Relaxed surfaces of Ta5Ga2Sn (Fmmm)

Miller indices refer to the conventional cell with roughly a = 5.2 Å, b = 14.7 Å, c = 14.9 Å. A slab's termination, or an adsorbate's site, needn't be the most stable one. Unless it was free, the lattice is the bulk crystal's, which may come from another functional.

A (111) slab (8 Ga, 4 Sn and 20 Ta atoms), relaxed in r2SCAN:
32
Lattice="7.7244 0 0 0.8585 7.7912 0 0 0 23.3788" pbc="T T F"
Sn 2.542 4.68 7.711
Ta 5.104 0.654 8.015
Ga 6.382 5.816 8.026
Ta 2.524 1.905 8.233
Ga 7.385 1.939 8.352
Ta 1.108 7.113 8.353
Ta 5.023 3.413 8.576
Ta 3.979 6.794 9.117
Ta 7.951 4.214 9.547
Ta 1.29 1.1 10.411
Ga 3.952 1.162 10.421
Ta 6.996 7.362 10.382
Ta 3.163 3.727 10.561
Ga 5.561 5.13 10.579
Ta 6.133 2.494 11.092
Sn 1.739 6.123 11.05
Sn 0.836 3.181 12.328
Ta 4.167 6.811 12.286
Ga 4.738 4.174 12.8
Ta 7.137 5.577 12.818
Ta 0.427 0.413 12.968
Ga 5.49 0.351 12.958
Ta 3.304 1.942 12.997
Ta 2.349 5.091 13.832
Ta 6.321 2.51 14.262
Ta 5.277 5.891 14.803
Ta 1.468 2.192 15.026
Ga 2.915 7.365 15.027
Ta 7.776 7.399 15.146
Ta 4.338 0.859 15.364
Ga 3.917 3.489 15.353
Sn 7.758 4.624 15.668

A (111) slab with OH added as an adsorbate (8 Ga, 1 H, 1 O, 4 Sn and 20 Ta atoms), relaxed in r2SCAN with the first 18 atoms held:
34
Lattice="7.7244 0 0 0.8585 7.7912 0 0 0 23.3788" pbc="T T F"
Sn 2.542 4.68 6.461
Ta 5.104 0.654 6.765
Ga 6.382 5.816 6.776
Ta 2.524 1.905 6.983
Ga 7.385 1.939 7.102
Ta 1.108 7.113 7.103
Ta 5.023 3.413 7.326
Ta 3.979 6.794 7.867
Ta 7.951 4.214 8.297
Ta 6.996 7.362 9.132
Ta 1.29 1.1 9.161
Ga 3.952 1.162 9.171
Ta 3.163 3.727 9.311
Ga 5.561 5.13 9.329
Ta 6.133 2.494 9.842
Sn 1.739 6.123 9.8
Ta 4.167 6.811 11.036
Sn 0.836 3.181 11.078
Ga 4.696 4.174 11.525
Ta 7.134 5.554 11.567
Ta 0.422 0.431 11.731
Ga 5.489 0.307 11.788
Ta 3.297 1.917 11.75
Ta 2.317 5.139 12.62
Ta 6.295 2.547 12.93
Ta 5.253 5.874 13.501
Ga 3.019 7.467 13.732
Ta 1.521 2.24 13.77
Ta 7.861 7.325 13.966
Ga 3.926 3.491 14.063
Ta 4.512 0.889 14.308
Sn 7.708 4.588 14.432
O 5.957 0.483 15.702
H 6.426 1.268 16.016

A (111) slab with OH added as an adsorbate (8 Ga, 1 H, 1 O, 4 Sn and 20 Ta atoms), relaxed in r2SCAN with the first 18 atoms held:
34
Lattice="7.7244 0 0 0.8585 7.7912 0 0 0 23.3788" pbc="T T F"
Sn 2.542 4.68 6.461
Ta 5.104 0.654 6.765
Ga 6.382 5.816 6.776
Ta 2.524 1.905 6.983
Ga 7.385 1.939 7.102
Ta 1.108 7.113 7.103
Ta 5.023 3.413 7.326
Ta 3.979 6.794 7.867
Ta 7.951 4.214 8.297
Ta 6.996 7.362 9.132
Ta 1.29 1.1 9.161
Ga 3.952 1.162 9.171
Ta 3.163 3.727 9.311
Ga 5.561 5.13 9.329
Ta 6.133 2.494 9.842
Sn 1.739 6.123 9.8
Ta 4.167 6.811 11.036
Sn 0.836 3.181 11.078
Ga 4.725 4.164 11.55
Ta 7.136 5.589 11.584
Ta 0.41 0.433 11.704
Ta 3.272 1.918 11.741
Ga 5.456 0.352 11.799
Ta 2.323 5.13 12.616
Ta 6.325 2.52 13.027
Ta 5.266 5.916 13.535
Ga 3.032 7.469 13.679
Ta 1.5 2.231 13.784
Ta 7.888 7.358 13.873
Ga 3.943 3.508 14.022
Sn 7.732 4.628 14.434
Ta 4.444 0.903 14.486
O 4.729 0.915 16.351
H 5.219 1.445 16.98

A (111) slab with OH added as an adsorbate (8 Ga, 1 H, 1 O, 4 Sn and 20 Ta atoms), relaxed in r2SCAN with the first 18 atoms held:
34
Lattice="7.7244 0 0 0.8585 7.7912 0 0 0 23.3788" pbc="T T F"
Sn 2.542 4.68 6.461
Ta 5.104 0.654 6.765
Ga 6.382 5.816 6.776
Ta 2.524 1.905 6.983
Ga 7.385 1.939 7.102
Ta 1.108 7.113 7.103
Ta 5.023 3.413 7.326
Ta 3.979 6.794 7.867
Ta 7.951 4.214 8.297
Ta 6.996 7.362 9.132
Ta 1.29 1.1 9.161
Ga 3.952 1.162 9.171
Ta 3.163 3.727 9.311
Ga 5.561 5.13 9.329
Ta 6.133 2.494 9.842
Sn 1.739 6.123 9.8
Ta 4.167 6.811 11.036
Sn 0.836 3.181 11.078
Ga 4.747 4.17 11.541
Ta 7.13 5.578 11.605
Ta 0.425 0.408 11.709
Ta 3.293 1.948 11.716
Ga 5.491 0.352 11.754
Ta 2.358 5.095 12.538
Ta 6.324 2.531 13.028
Ta 5.262 5.834 13.591
Ta 1.468 2.103 13.758
Ga 2.921 7.317 13.764
Ta 7.865 7.385 13.938
Ta 4.276 0.892 14.117
Ga 3.887 3.485 14.1
Sn 7.871 4.572 14.388
O 6.056 7.154 15.233
H 6.09 6.866 16.151
